Relaxed structures from a DFT study of these cases:
- a 2-atom Sb cluster on α-cristobalite SiO2(101) with 4.9 single silanols per nm²
- a single Sb adatom on α-cristobalite SiO2(101) with 4.9 single silanols per nm²
- a 3-atom Sb cluster on α-cristobalite SiO2(101) with 4.9 single silanols per nm²
- a 4-atom Sb cluster on α-cristobalite SiO2(101) with 4.9 single silanols per nm²
- a 5-atom Sb cluster on α-cristobalite SiO2(101) with 4.9 single silanols per nm²
- a 6-atom Sb cluster on α-cristobalite SiO2(101) with 4.9 single silanols per nm²

They can include metastable forms and reference structures, such as a clean host or a free molecule. Learned potentials proposed many of the starting structures, and made any amorphous part.

A slab (H16O64Sb6Si32), relaxed in r2SCAN+rVV10 with the first 40 atoms held:
118
Lattice="12.8567 0 0 -2.0524 12.6918 0 0 0 26.8" pbc="T T F"
H 7.08 2.814 2
H 3.353 5.987 2
H -0.375 9.16 2
H 8.755 12.333 2
H 1.73 0.184 2.474
H 10.859 3.357 2.474
H 7.132 6.53 2.474
H 3.405 9.703 2.474
O 5.86 1.102 3.332
O 2.133 4.275 3.332
O 11.262 7.448 3.332
O 7.535 10.621 3.332
Si 6.589 2.542 3.355
Si 2.862 5.715 3.355
Si -0.866 8.888 3.355
Si 8.264 12.061 3.355
Si 2.254 0.294 3.843
O 9.267 0.518 3.774
Si 11.383 3.467 3.843
O 5.539 3.691 3.774
Si 7.656 6.64 3.843
O 1.812 6.864 3.774
Si 3.929 9.813 3.843
O 10.941 10.037 3.774
O 0 2.816 3.898
O 9.129 5.989 3.898
O 5.402 9.162 3.898
O 1.675 12.335 3.898
Si 5.232 0.017 4.345
O 2.383 1.84 4.29
Si 1.505 3.19 4.345
O 11.512 5.013 4.29
Si 10.634 6.363 4.345
O 7.785 8.186 4.29
Si 6.907 9.536 4.345
O 4.058 11.359 4.29
O 7.806 2.578 4.414
O 4.078 5.75 4.414
O 0.351 8.923 4.414
O 9.48 12.096 4.414
Si 9.107 1.721 4.851
O 10.408 2.677 4.864
Si 5.377 4.891 4.853
O 6.679 5.848 4.864
Si 1.649 8.064 4.851
O 2.952 9.019 4.865
Si 10.78 11.236 4.854
O -0.776 12.195 4.865
O 5.245 0.653 5.828
O 1.518 3.842 5.821
O 10.672 7.011 5.818
O 6.904 10.166 5.834
O 5.187 4.307 6.348
O 1.442 7.48 6.343
O 8.935 1.155 6.354
O 10.594 10.655 6.35
O 0.071 2.188 7.244
O 9.171 5.375 7.22
Si 9.975 6.781 7.247
Si 4.57 0.421 7.271
Si 0.848 3.611 7.265
O 5.445 8.547 7.302
Si 6.244 9.954 7.292
O 1.721 11.702 7.258
O 8.967 8.004 7.548
O 3.558 1.639 7.598
O -0.172 4.815 7.608
O 5.259 11.185 7.637
Si 9.403 1.397 7.887
Si 5.662 4.534 7.881
Si 1.928 7.696 7.873
Si 11.067 10.871 7.886
O 7.135 3.924 8.133
O 3.388 7.058 8.102
O -0.323 10.26 8.149
O 10.867 0.776 8.163
O 9.532 2.967 8.243
O 5.784 6.103 8.233
O 2.063 9.264 8.228
O -1.674 12.443 8.239
O 5.722 0.441 8.405
Si 12.422 1.137 8.375
O 2.012 3.632 8.39
Si 8.676 4.329 8.363
O 11.118 6.792 8.392
Si 4.922 7.461 8.395
O 7.418 9.963 8.41
Si 1.228 10.636 8.384
Si 3.333 2.766 8.742
Si -0.407 5.946 8.749
Si 8.742 9.092 8.728
O 8.331 0.643 8.83
O 4.611 3.752 8.834
O 0.865 6.939 8.831
O 10.004 10.1 8.836
Si 5.02 12.322 8.773
O -0.172 1.794 9.846
O 8.901 5.034 9.819
O 5.061 8.065 9.892
O 1.465 11.286 9.857
H 0.751 1.791 10.142
O 8.436 8.3 10.121
O 2.954 2.059 10.161
H 9.791 4.953 10.189
O -0.769 5.251 10.176
H 8.721 7.378 10.176
H 2.355 11.197 10.224
O 4.693 11.67 10.223
H 5.947 8.158 10.259
H 3.41 1.247 10.405
H -0.251 4.493 10.461
H 5.376 11.155 10.675
Sb 10.394 0.069 11.793
Sb -1.826 11.734 12.081
Sb 7.285 10.246 12.682
Sb 9.973 9.233 12.945
Sb 7.85 12.3 14.574
Sb 10.543 11.275 14.867

A slab (H16O64Sb6Si32), relaxed in r2SCAN+rVV10 with the first 40 atoms held:
118
Lattice="12.8567 0 0 -2.0524 12.6918 0 0 0 26.8" pbc="T T F"
H 7.08 2.814 2
H 3.353 5.987 2
H -0.375 9.16 2
H 8.755 12.333 2
H 1.73 0.184 2.474
H 10.859 3.357 2.474
H 7.132 6.53 2.474
H 3.405 9.703 2.474
O 5.86 1.102 3.332
O 2.133 4.275 3.332
O 11.262 7.448 3.332
O 7.535 10.621 3.332
Si 6.589 2.542 3.355
Si 2.862 5.715 3.355
Si -0.866 8.888 3.355
Si 8.264 12.061 3.355
Si 2.254 0.294 3.843
O 9.267 0.518 3.774
Si 11.383 3.467 3.843
O 5.539 3.691 3.774
Si 7.656 6.64 3.843
O 1.812 6.864 3.774
Si 3.929 9.813 3.843
O 10.941 10.037 3.774
O 0 2.816 3.898
O 9.129 5.989 3.898
O 5.402 9.162 3.898
O 1.675 12.335 3.898
Si 5.232 0.017 4.345
O 2.383 1.84 4.29
Si 1.505 3.19 4.345
O 11.512 5.013 4.29
Si 10.634 6.363 4.345
O 7.785 8.186 4.29
Si 6.907 9.536 4.345
O 4.058 11.359 4.29
O 7.806 2.578 4.414
O 4.078 5.75 4.414
O 0.351 8.923 4.414
O 9.48 12.096 4.414
Si 9.101 1.718 4.849
Si 5.379 4.892 4.849
O 10.407 2.67 4.866
O 6.68 5.85 4.863
Si 1.652 8.064 4.85
O 2.951 9.023 4.864
Si 10.78 11.24 4.85
O -0.774 12.194 4.865
O 5.242 0.652 5.83
O 1.535 3.818 5.831
O 10.642 7 5.83
O 6.936 10.188 5.819
O 8.872 1.128 6.333
O 5.201 4.308 6.342
O 1.47 7.468 6.34
O 10.601 10.672 6.354
O 5.489 8.523 7.23
Si 4.599 0.437 7.292
O 0.066 2.185 7.265
Si 0.879 3.585 7.284
O 9.247 5.34 7.303
Si 10.013 6.765 7.296
Si 6.269 9.939 7.261
O 1.763 11.711 7.302
O 3.6 1.652 7.642
O -0.135 4.798 7.612
O 5.249 11.142 7.605
O 9.001 7.974 7.654
Si 9.405 1.319 7.849
Si 5.713 4.529 7.863
Si 1.978 7.679 7.864
Si 11.091 10.887 7.881
O 10.872 0.667 7.999
O 7.173 3.886 8.092
O 3.452 7.071 8.097
O -0.3 10.259 8.132
O 9.556 2.881 8.222
O 5.854 6.099 8.213
O 2.087 9.251 8.213
O -1.648 12.447 8.281
O 5.778 0.455 8.403
Si 12.385 1.113 8.352
O 2.036 3.605 8.412
Si 8.715 4.253 8.389
O 11.2 6.801 8.397
Si 4.995 7.456 8.352
O 7.431 9.956 8.386
Si 1.252 10.619 8.387
O 8.377 0.549 8.836
Si 3.382 2.788 8.785
O 4.651 3.791 8.828
Si -0.345 5.924 8.757
O 0.944 6.899 8.831
Si 8.761 9.124 8.771
O 10.042 10.113 8.843
Si 5.036 12.267 8.752
O 12.517 1.826 9.807
O 5.206 8.115 9.828
O 8.878 4.845 9.89
O 1.444 11.197 9.897
O 3.113 2.144 10.245
H 9.774 4.918 10.238
O -0.674 5.221 10.19
H 6.088 8.014 10.209
O 8.41 8.495 10.227
H 2.352 11.228 10.225
O 4.68 11.559 10.176
H -0.269 4.363 10.36
H 5.123 10.73 10.384
H -0.014 1.275 10.531
H 3.79 1.583 10.628
H 9.11 8.037 10.713
Sb -0.662 8.833 11.413
Sb -1.542 11.522 11.953
Sb 10.281 7.801 13.307
Sb 9.373 10.512 13.781
Sb 0.049 8.51 14.157
Sb -0.864 11.207 14.704

A slab (H16O64Sb6Si32), relaxed in r2SCAN+rVV10 with the first 40 atoms held:
118
Lattice="12.8567 0 0 -2.0524 12.6918 0 0 0 26.8" pbc="T T F"
H 7.08 2.814 2
H 3.353 5.987 2
H -0.375 9.16 2
H 8.755 12.333 2
H 1.73 0.184 2.474
H 10.859 3.357 2.474
H 7.132 6.53 2.474
H 3.405 9.703 2.474
O 5.86 1.102 3.332
O 2.133 4.275 3.332
O 11.262 7.448 3.332
O 7.535 10.621 3.332
Si 6.589 2.542 3.355
Si 2.862 5.715 3.355
Si -0.866 8.888 3.355
Si 8.264 12.061 3.355
Si 2.254 0.294 3.843
O 9.267 0.518 3.774
Si 11.383 3.467 3.843
O 5.539 3.691 3.774
Si 7.656 6.64 3.843
O 1.812 6.864 3.774
Si 3.929 9.813 3.843
O 10.941 10.037 3.774
O 0 2.816 3.898
O 9.129 5.989 3.898
O 5.402 9.162 3.898
O 1.675 12.335 3.898
Si 5.232 0.017 4.345
O 2.383 1.84 4.29
Si 1.505 3.19 4.345
O 11.512 5.013 4.29
Si 10.634 6.363 4.345
O 7.785 8.186 4.29
Si 6.907 9.536 4.345
O 4.058 11.359 4.29
O 7.806 2.578 4.414
O 4.078 5.75 4.414
O 0.351 8.923 4.414
O 9.48 12.096 4.414
Si 9.102 1.72 4.851
O 10.41 2.669 4.867
Si 5.379 4.894 4.851
O 6.682 5.849 4.864
Si 1.65 8.064 4.853
O 2.953 9.02 4.865
Si 10.778 11.238 4.854
O -0.774 12.192 4.866
O 5.237 0.645 5.834
O 1.533 3.807 5.836
O 10.67 7.004 5.824
O 6.951 10.18 5.82
O 8.872 1.156 6.348
O 1.455 7.48 6.346
O 5.194 4.333 6.353
O 10.571 10.673 6.355
O 9.278 5.272 7.214
O 5.483 8.49 7.191
Si 6.271 9.903 7.249
Si 4.591 0.404 7.293
O 0.115 2.131 7.277
Si 0.898 3.552 7.294
Si 10.018 6.713 7.265
O 1.745 11.682 7.278
O -0.129 4.754 7.631
O 8.96 7.885 7.611
O 5.246 11.101 7.587
O 3.594 1.618 7.661
Si 9.384 1.319 7.874
Si 5.697 4.541 7.879
Si 1.945 7.684 7.877
Si 11.054 10.838 7.892
O 10.855 0.676 8.026
O 7.169 3.919 8.09
O 3.423 7.073 8.097
O -0.329 10.221 8.094
O 9.52 2.87 8.31
O 5.822 6.107 8.269
Si 4.962 7.469 8.344
O 2.062 9.25 8.251
O -1.705 12.39 8.336
O 5.772 0.39 8.401
Si 12.38 1.088 8.364
O 2.055 3.573 8.419
Si 8.714 4.269 8.364
O 11.176 6.75 8.393
O 7.424 9.897 8.385
Si 1.208 10.615 8.379
Si 8.738 9.023 8.74
Si 5.033 12.211 8.746
O 8.359 0.515 8.835
Si 3.405 2.758 8.807
O 4.657 3.776 8.84
Si -0.358 5.892 8.763
O 0.909 6.894 8.835
O 10.012 10.015 8.824
O -0.297 1.85 9.793
O 8.908 5.005 9.808
O 5.159 8.203 9.792
O 1.336 11.247 9.869
H 9.78 4.909 10.218
O -0.698 5.196 10.194
H 6.038 8.117 10.183
O 8.401 8.317 10.171
H 4.922 10.51 10.195
H 2.216 11.444 10.208
O 4.759 11.462 10.167
O 3.308 2.128 10.291
H 8.729 7.419 10.302
H -0.267 4.356 10.388
H 2.622 1.476 10.465
H 12.233 1.396 10.585
Sb 8.491 11.955 11.719
Sb 10.555 9.974 12.44
Sb -0.663 12.076 12.508
Sb 8.198 0.837 12.573
Sb 9.928 2.87 12.63
Sb 11.863 0.82 13.48

A slab (H16O64Sb6Si32), relaxed in r2SCAN+rVV10 with the first 40 atoms held:
118
Lattice="12.8567 0 0 -2.0524 12.6918 0 0 0 26.8" pbc="T T F"
H 7.08 2.814 2
H 3.353 5.987 2
H -0.375 9.16 2
H 8.755 12.333 2
H 1.73 0.184 2.474
H 10.859 3.357 2.474
H 7.132 6.53 2.474
H 3.405 9.703 2.474
O 5.86 1.102 3.332
O 2.133 4.275 3.332
O 11.262 7.448 3.332
O 7.535 10.621 3.332
Si 6.589 2.542 3.355
Si 2.862 5.715 3.355
Si -0.866 8.888 3.355
Si 8.264 12.061 3.355
Si 2.254 0.294 3.843
O 9.267 0.518 3.774
Si 11.383 3.467 3.843
O 5.539 3.691 3.774
Si 7.656 6.64 3.843
O 1.812 6.864 3.774
Si 3.929 9.813 3.843
O 10.941 10.037 3.774
O 0 2.816 3.898
O 9.129 5.989 3.898
O 5.402 9.162 3.898
O 1.675 12.335 3.898
Si 5.232 0.017 4.345
O 2.383 1.84 4.29
Si 1.505 3.19 4.345
O 11.512 5.013 4.29
Si 10.634 6.363 4.345
O 7.785 8.186 4.29
Si 6.907 9.536 4.345
O 4.058 11.359 4.29
O 7.806 2.578 4.414
O 4.078 5.75 4.414
O 0.351 8.923 4.414
O 9.48 12.096 4.414
Si 5.375 4.894 4.847
Si 9.102 1.721 4.853
O 10.41 2.669 4.867
O 6.682 5.844 4.865
Si 1.651 8.064 4.852
O 2.953 9.021 4.864
Si 10.778 11.238 4.855
O -0.774 12.191 4.866
O 5.245 0.644 5.834
O 1.539 3.809 5.834
O 10.68 6.98 5.835
O 6.961 10.177 5.822
O 5.146 4.329 6.339
O 1.465 7.48 6.344
O 8.872 1.172 6.356
O 10.572 10.68 6.359
O 5.528 8.453 7.184
Si 4.602 0.388 7.291
O 0.129 2.124 7.268
Si 0.911 3.547 7.294
O 9.284 5.27 7.255
Si 10.055 6.695 7.291
Si 6.293 9.876 7.252
O 1.757 11.667 7.264
O -0.116 4.74 7.645
O 9.003 7.878 7.626
O 5.252 11.058 7.597
O 3.602 1.594 7.669
Si 9.38 1.315 7.884
Si 5.692 4.507 7.851
Si 1.966 7.681 7.872
Si 11.063 10.841 7.894
O 10.858 0.684 8.02
O 7.16 3.852 7.97
O 3.446 7.068 8.081
O -0.32 10.221 8.087
O 2.081 9.247 8.249
O 5.839 6.065 8.264
Si 4.99 7.436 8.334
O -1.701 12.392 8.345
O 5.783 0.36 8.399
Si 12.385 1.092 8.356
O 9.494 2.855 8.372
O 2.074 3.556 8.414
Si 8.675 4.25 8.357
O 11.212 6.725 8.417
O 7.446 9.878 8.389
Si 1.219 10.607 8.371
Si 8.766 9.014 8.75
Si 5.041 12.178 8.745
O 8.369 0.48 8.835
Si 3.417 2.738 8.811
O 4.678 3.744 8.84
Si -0.315 5.872 8.795
O 0.936 6.899 8.832
O 10.028 10.022 8.836
O 12.551 1.867 9.783
O 8.784 5.04 9.778
O 5.19 8.169 9.784
O 1.342 11.246 9.859
O -0.519 5.18 10.242
H 6.073 8.088 10.168
O 8.441 8.306 10.184
H 4.918 10.481 10.194
H 2.222 11.445 10.198
O 4.773 11.436 10.172
O 3.319 2.113 10.297
H -0.345 4.234 10.297
H 8.778 7.408 10.3
H 2.623 1.473 10.474
H 12.221 1.415 10.573
H 8.964 4.525 10.576
Sb 8.433 11.92 11.705
Sb 10.548 10.011 12.453
Sb -0.718 12.149 12.452
Sb 8.094 0.697 12.604
Sb 9.744 2.8 12.583
Sb 11.785 0.849 13.427

A slab (H16O64Sb6Si32), relaxed in r2SCAN+rVV10 with the first 40 atoms held:
118
Lattice="12.8567 0 0 -2.0524 12.6918 0 0 0 26.8" pbc="T T F"
H 7.08 2.814 2
H 3.353 5.987 2
H -0.375 9.16 2
H 8.755 12.333 2
H 1.73 0.184 2.474
H 10.859 3.357 2.474
H 7.132 6.53 2.474
H 3.405 9.703 2.474
O 5.86 1.102 3.332
O 2.133 4.275 3.332
O 11.262 7.448 3.332
O 7.535 10.621 3.332
Si 6.589 2.542 3.355
Si 2.862 5.715 3.355
Si -0.866 8.888 3.355
Si 8.264 12.061 3.355
Si 2.254 0.294 3.843
O 9.267 0.518 3.774
Si 11.383 3.467 3.843
O 5.539 3.691 3.774
Si 7.656 6.64 3.843
O 1.812 6.864 3.774
Si 3.929 9.813 3.843
O 10.941 10.037 3.774
O 0 2.816 3.898
O 9.129 5.989 3.898
O 5.402 9.162 3.898
O 1.675 12.335 3.898
Si 5.232 0.017 4.345
O 2.383 1.84 4.29
Si 1.505 3.19 4.345
O 11.512 5.013 4.29
Si 10.634 6.363 4.345
O 7.785 8.186 4.29
Si 6.907 9.536 4.345
O 4.058 11.359 4.29
O 7.806 2.578 4.414
O 4.078 5.75 4.414
O 0.351 8.923 4.414
O 9.48 12.096 4.414
Si 9.105 1.718 4.853
O 10.406 2.675 4.867
Si 5.374 4.892 4.853
O 6.682 5.842 4.866
Si 1.653 8.066 4.85
O 2.954 9.024 4.863
Si 10.78 11.237 4.852
O -0.775 12.194 4.864
O 5.262 0.67 5.818
O 1.502 3.841 5.822
O 10.649 6.968 5.842
O 6.947 10.18 5.822
O 8.916 1.133 6.349
O 5.149 4.326 6.349
O 10.59 10.655 6.347
O 1.477 7.5 6.35
O 5.547 8.462 7.224
O 1.74 11.697 7.212
Si 4.585 0.416 7.254
O 0.052 2.2 7.254
Si 0.847 3.615 7.278
O 9.196 5.353 7.338
Si 10.013 6.753 7.308
Si 6.285 9.903 7.26
O 3.571 1.619 7.6
O -0.15 4.828 7.648
O 9.011 7.983 7.625
O 5.225 11.079 7.588
Si 9.39 1.318 7.887
Si 5.654 4.497 7.878
Si 1.976 7.73 7.875
Si 11.082 10.884 7.875
O 7.119 3.844 8.045
O 10.866 0.72 8.135
O 3.445 7.108 8.109
O -0.306 10.261 8.113
O 2.102 9.3 8.239
O -1.647 12.456 8.217
O 9.482 2.877 8.294
O 5.802 6.053 8.293
O 5.752 0.411 8.377
Si 12.409 1.127 8.366
O 2.03 3.611 8.38
Si 8.643 4.255 8.388
O 11.172 6.775 8.432
Si 4.994 7.449 8.371
O 7.436 9.953 8.396
Si 1.236 10.656 8.354
Si 5.002 12.212 8.721
O 8.344 0.497 8.82
Si 3.334 2.737 8.751
O 4.618 3.718 8.847
Si -0.328 5.962 8.805
O 0.925 6.979 8.833
Si 8.772 9.113 8.762
O 10.033 10.123 8.843
O -0.246 1.775 9.846
O 5.208 8.168 9.821
O 1.444 11.356 9.813
O 8.835 4.919 9.864
H 0.665 1.971 10.109
O 4.647 11.49 10.143
O 2.968 2.011 10.161
H 6.1 8.114 10.191
O 8.431 8.411 10.192
H 2.332 11.288 10.186
H 3.28 1.11 10.298
O -0.407 5.336 10.289
H 4.965 10.586 10.262
H 8.935 7.627 10.432
H 11.727 4.742 10.516
H 8.777 4.301 10.606
Sb 8.264 1.674 12.039
Sb 7.485 11.776 11.964
Sb 12.059 0.225 12.636
Sb 10.824 2.831 12.627
Sb 9.086 2.043 14.747
Sb 8.225 12.097 14.718

A slab (H16O64Sb6Si32), relaxed in r2SCAN+rVV10 with the first 40 atoms held:
118
Lattice="12.8567 0 0 -2.0524 12.6918 0 0 0 26.8" pbc="T T F"
H 7.08 2.814 2
H 3.353 5.987 2
H -0.375 9.16 2
H 8.755 12.333 2
H 1.73 0.184 2.474
H 10.859 3.357 2.474
H 7.132 6.53 2.474
H 3.405 9.703 2.474
O 5.86 1.102 3.332
O 2.133 4.275 3.332
O 11.262 7.448 3.332
O 7.535 10.621 3.332
Si 6.589 2.542 3.355
Si 2.862 5.715 3.355
Si -0.866 8.888 3.355
Si 8.264 12.061 3.355
Si 2.254 0.294 3.843
O 9.267 0.518 3.774
Si 11.383 3.467 3.843
O 5.539 3.691 3.774
Si 7.656 6.64 3.843
O 1.812 6.864 3.774
Si 3.929 9.813 3.843
O 10.941 10.037 3.774
O 0 2.816 3.898
O 9.129 5.989 3.898
O 5.402 9.162 3.898
O 1.675 12.335 3.898
Si 5.232 0.017 4.345
O 2.383 1.84 4.29
Si 1.505 3.19 4.345
O 11.512 5.013 4.29
Si 10.634 6.363 4.345
O 7.785 8.186 4.29
Si 6.907 9.536 4.345
O 4.058 11.359 4.29
O 7.806 2.578 4.414
O 4.078 5.75 4.414
O 0.351 8.923 4.414
O 9.48 12.096 4.414
Si 9.101 1.717 4.85
Si 10.779 11.24 4.848
O 10.408 2.669 4.866
Si 5.379 4.892 4.852
O 6.68 5.849 4.864
Si 1.652 8.065 4.853
O 2.953 9.022 4.864
O -0.774 12.193 4.867
O 5.246 0.66 5.824
O 1.533 3.806 5.837
O 10.649 6.995 5.832
O 6.941 10.188 5.818
O 8.869 1.127 6.334
O 5.199 4.313 6.346
O 10.584 10.669 6.349
O 1.471 7.495 6.354
O 5.505 8.504 7.219
Si 4.605 0.42 7.281
O 0.075 2.174 7.292
Si 0.896 3.571 7.299
O 9.261 5.314 7.292
Si 10.018 6.743 7.294
Si 6.275 9.927 7.258
O 1.776 11.687 7.266
O 3.584 1.617 7.638
O -0.115 4.786 7.633
O 5.247 11.119 7.605
O 8.997 7.945 7.651
Si 9.395 1.304 7.854
Si 5.707 4.524 7.871
Si 1.976 7.696 7.881
Si 11.082 10.869 7.873
O 10.864 0.648 7.999
O 7.172 3.886 8.09
O 3.451 7.087 8.104
O -0.304 10.248 8.097
O 9.548 2.863 8.242
O 5.844 6.092 8.236
O 2.081 9.261 8.269
O -1.659 12.426 8.29
O 5.782 0.433 8.388
Si 12.375 1.094 8.357
O 2.056 3.574 8.422
Si 8.715 4.242 8.388
O 11.201 6.782 8.401
Si 4.998 7.458 8.355
O 7.44 9.944 8.381
Si 1.238 10.632 8.373
O 8.373 0.524 8.838
Si 3.406 2.749 8.794
O 4.649 3.779 8.831
Si -0.337 5.919 8.767
O 0.944 6.904 8.839
Si 8.758 9.098 8.764
O 10.047 10.08 8.837
Si 5.031 12.243 8.755
O 12.519 1.798 9.819
O 5.214 8.141 9.821
O 8.884 4.857 9.88
O 1.371 11.293 9.859
H 9.778 4.9 10.239
O -0.665 5.23 10.207
H 6.097 8.042 10.2
O 8.398 8.463 10.216
H 2.267 11.374 10.214
O 4.675 11.525 10.171
H 2.924 1.196 10.324
O 3.298 2.079 10.261
H 5.043 10.649 10.329
H -0.222 4.397 10.403
H 12.514 1.206 10.583
H 9.066 7.918 10.653
Sb -0.65 8.872 11.427
Sb -1.832 11.441 11.98
Sb 10.318 7.601 13.191
Sb 9.108 10.192 13.673
Sb -0.051 8.559 14.2
Sb -1.269 11.13 14.758

A slab (H16O64Sb6Si32), relaxed in PBEsol with the first 40 atoms held:
118
Lattice="12.8567 0 0 -2.0524 12.6918 0 0 0 26.8" pbc="T T F"
H 7.08 2.814 2
H 3.353 5.987 2
H -0.375 9.16 2
H 8.755 12.333 2
H 1.73 0.184 2.474
H 10.859 3.357 2.474
H 7.132 6.53 2.474
H 3.405 9.703 2.474
O 5.86 1.102 3.332
O 2.133 4.275 3.332
O 11.262 7.448 3.332
O 7.535 10.621 3.332
Si 6.589 2.542 3.355
Si 2.862 5.715 3.355
Si -0.866 8.888 3.355
Si 8.264 12.061 3.355
Si 2.254 0.294 3.843
O 9.267 0.518 3.774
Si 11.383 3.467 3.843
O 5.539 3.691 3.774
Si 7.656 6.64 3.843
O 1.812 6.864 3.774
Si 3.929 9.813 3.843
O 10.941 10.037 3.774
O 0 2.816 3.898
O 9.129 5.989 3.898
O 5.402 9.162 3.898
O 1.675 12.335 3.898
Si 5.232 0.017 4.345
O 2.383 1.84 4.29
Si 1.505 3.19 4.345
O 11.512 5.013 4.29
Si 10.634 6.363 4.345
O 7.785 8.186 4.29
Si 6.907 9.536 4.345
O 4.058 11.359 4.29
O 7.806 2.578 4.414
O 4.078 5.75 4.414
O 0.351 8.923 4.414
O 9.48 12.096 4.414
Si 9.104 1.719 4.865
O 10.416 2.669 4.882
Si 5.382 4.895 4.865
O 6.689 5.85 4.879
Si 1.652 8.063 4.868
O 2.958 9.021 4.88
Si 10.78 11.237 4.87
O -0.768 12.192 4.881
O 5.231 0.636 5.847
O 10.676 7.003 5.831
O 6.956 10.178 5.829
O 1.535 3.79 5.851
O 8.864 1.174 6.376
O 5.201 4.356 6.385
O 1.46 7.488 6.375
O 10.571 10.691 6.388
O 9.273 5.264 7.229
O 5.463 8.489 7.198
Si 4.578 0.399 7.312
O 0.095 2.121 7.32
Si 0.891 3.542 7.314
Si 10.015 6.711 7.275
Si 6.262 9.903 7.258
O 1.715 11.68 7.304
O -0.141 4.755 7.625
O 8.947 7.888 7.603
O 5.235 11.111 7.581
O 3.585 1.628 7.673
Si 9.357 1.33 7.918
Si 5.685 4.57 7.925
Si 1.927 7.692 7.923
Si 11.028 10.848 7.945
O 10.828 0.677 8.085
O 7.159 3.95 8.17
O 3.41 7.091 8.177
O -0.353 10.232 8.175
O 5.812 6.134 8.342
O 2.037 9.258 8.315
O 5.75 0.388 8.437
Si 12.352 1.104 8.435
O 9.5 2.878 8.381
Si 8.713 4.296 8.421
O 11.169 6.764 8.414
Si 4.953 7.505 8.398
O 7.408 9.902 8.41
Si 1.19 10.634 8.442
O -1.735 12.397 8.422
O 2.04 3.577 8.455
Si 3.398 2.758 8.839
Si -0.376 5.875 8.782
Si 8.716 9.004 8.761
Si 5.013 12.194 8.774
O 8.333 0.515 8.883
O 4.642 3.794 8.881
O 0.895 6.881 8.881
O 9.989 10.005 8.875
O 5.188 8.283 9.829
O 12.52 1.89 9.862
O 8.952 5.067 9.852
O 1.355 11.282 9.929
H 9.867 5.001 10.201
O -0.748 5.14 10.196
H 8.617 7.317 10.238
H 6.108 8.219 10.165
O 8.351 8.258 10.176
H 4.881 10.442 10.168
O 4.723 11.411 10.181
H 2.268 11.463 10.226
O 3.316 2.126 10.329
H -0.397 4.234 10.307
H 2.652 1.436 10.5
H 12.204 1.42 10.668
Sb 8.504 12.016 11.842
Sb 10.556 10.041 12.553
Sb -0.66 12.116 12.609
Sb 8.207 0.84 12.736
Sb 9.874 2.895 12.811
Sb 11.883 0.886 13.574

A slab (H16O64Sb6Si32), relaxed in rev-vdW-DF2 with the first 40 atoms held:
118
Lattice="12.8567 0 0 -2.0524 12.6918 0 0 0 26.8" pbc="T T F"
H 7.08 2.814 2
H 3.353 5.987 2
H -0.375 9.16 2
H 8.755 12.333 2
H 1.73 0.184 2.474
H 10.859 3.357 2.474
H 7.132 6.53 2.474
H 3.405 9.703 2.474
O 5.86 1.102 3.332
O 2.133 4.275 3.332
O 11.262 7.448 3.332
O 7.535 10.621 3.332
Si 6.589 2.542 3.355
Si 2.862 5.715 3.355
Si -0.866 8.888 3.355
Si 8.264 12.061 3.355
Si 2.254 0.294 3.843
O 9.267 0.518 3.774
Si 11.383 3.467 3.843
O 5.539 3.691 3.774
Si 7.656 6.64 3.843
O 1.812 6.864 3.774
Si 3.929 9.813 3.843
O 10.941 10.037 3.774
O 0 2.816 3.898
O 9.129 5.989 3.898
O 5.402 9.162 3.898
O 1.675 12.335 3.898
Si 5.232 0.017 4.345
O 2.383 1.84 4.29
Si 1.505 3.19 4.345
O 11.512 5.013 4.29
Si 10.634 6.363 4.345
O 7.785 8.186 4.29
Si 6.907 9.536 4.345
O 4.058 11.359 4.29
O 7.806 2.578 4.414
O 4.078 5.75 4.414
O 0.351 8.923 4.414
O 9.48 12.096 4.414
Si 9.103 1.716 4.871
O 10.418 2.67 4.893
Si 5.38 4.891 4.87
O 6.69 5.849 4.89
Si 1.651 8.06 4.872
O 2.961 9.021 4.89
Si 10.779 11.234 4.874
O -0.766 12.192 4.892
O 5.233 0.653 5.845
O 1.535 3.808 5.849
O 10.675 7.009 5.834
O 6.954 10.187 5.83
O 8.859 1.148 6.375
O 5.184 4.325 6.381
O 1.446 7.468 6.373
O 10.561 10.664 6.384
O 9.287 5.254 7.235
O 5.488 8.475 7.211
Si 4.583 0.406 7.312
O 0.117 2.113 7.307
Si 0.893 3.55 7.314
Si 10.016 6.712 7.281
Si 6.266 9.905 7.266
O 1.747 11.667 7.3
O -0.155 4.751 7.643
O 8.936 7.881 7.619
O 5.221 11.1 7.599
O 3.566 1.615 7.682
Si 9.388 1.297 7.91
Si 5.705 4.526 7.914
Si 1.953 7.664 7.913
Si 11.059 10.816 7.931
O 10.86 0.628 8.049
O 7.179 3.878 8.116
O 3.433 7.03 8.125
O -0.321 10.177 8.123
O 5.859 6.096 8.32
O 2.096 9.235 8.298
O 5.766 0.415 8.432
Si 12.384 1.069 8.408
O 9.552 2.852 8.362
Si 8.727 4.253 8.403
O 11.171 6.772 8.426
Si 4.973 7.456 8.384
O 7.42 9.919 8.417
Si 1.218 10.599 8.421
O -1.676 12.373 8.393
O 2.046 3.593 8.459
Si 3.394 2.754 8.849
Si -0.371 5.883 8.799
Si 8.723 9.011 8.773
Si 5.016 12.202 8.782
O 8.362 0.495 8.891
O 4.662 3.767 8.891
O 0.915 6.877 8.888
O 10.016 9.994 8.88
O 12.539 1.841 9.849
O 5.159 8.207 9.839
O 8.911 5.006 9.854
O 1.339 11.24 9.919
O -0.733 5.168 10.23
H 6.054 8.13 10.226
O 8.359 8.281 10.202
H 4.876 10.473 10.218
O 4.711 11.436 10.201
O 3.293 2.12 10.343
H 9.797 4.918 10.261
H 8.66 7.358 10.305
H 2.236 11.419 10.26
H -0.324 4.299 10.397
H 2.609 1.451 10.512
H 12.211 1.37 10.645
Sb 8.471 11.944 11.826
Sb 10.554 9.941 12.543
Sb -0.649 12.03 12.622
Sb 8.152 0.828 12.695
Sb 9.856 2.877 12.785
Sb 11.862 0.826 13.578
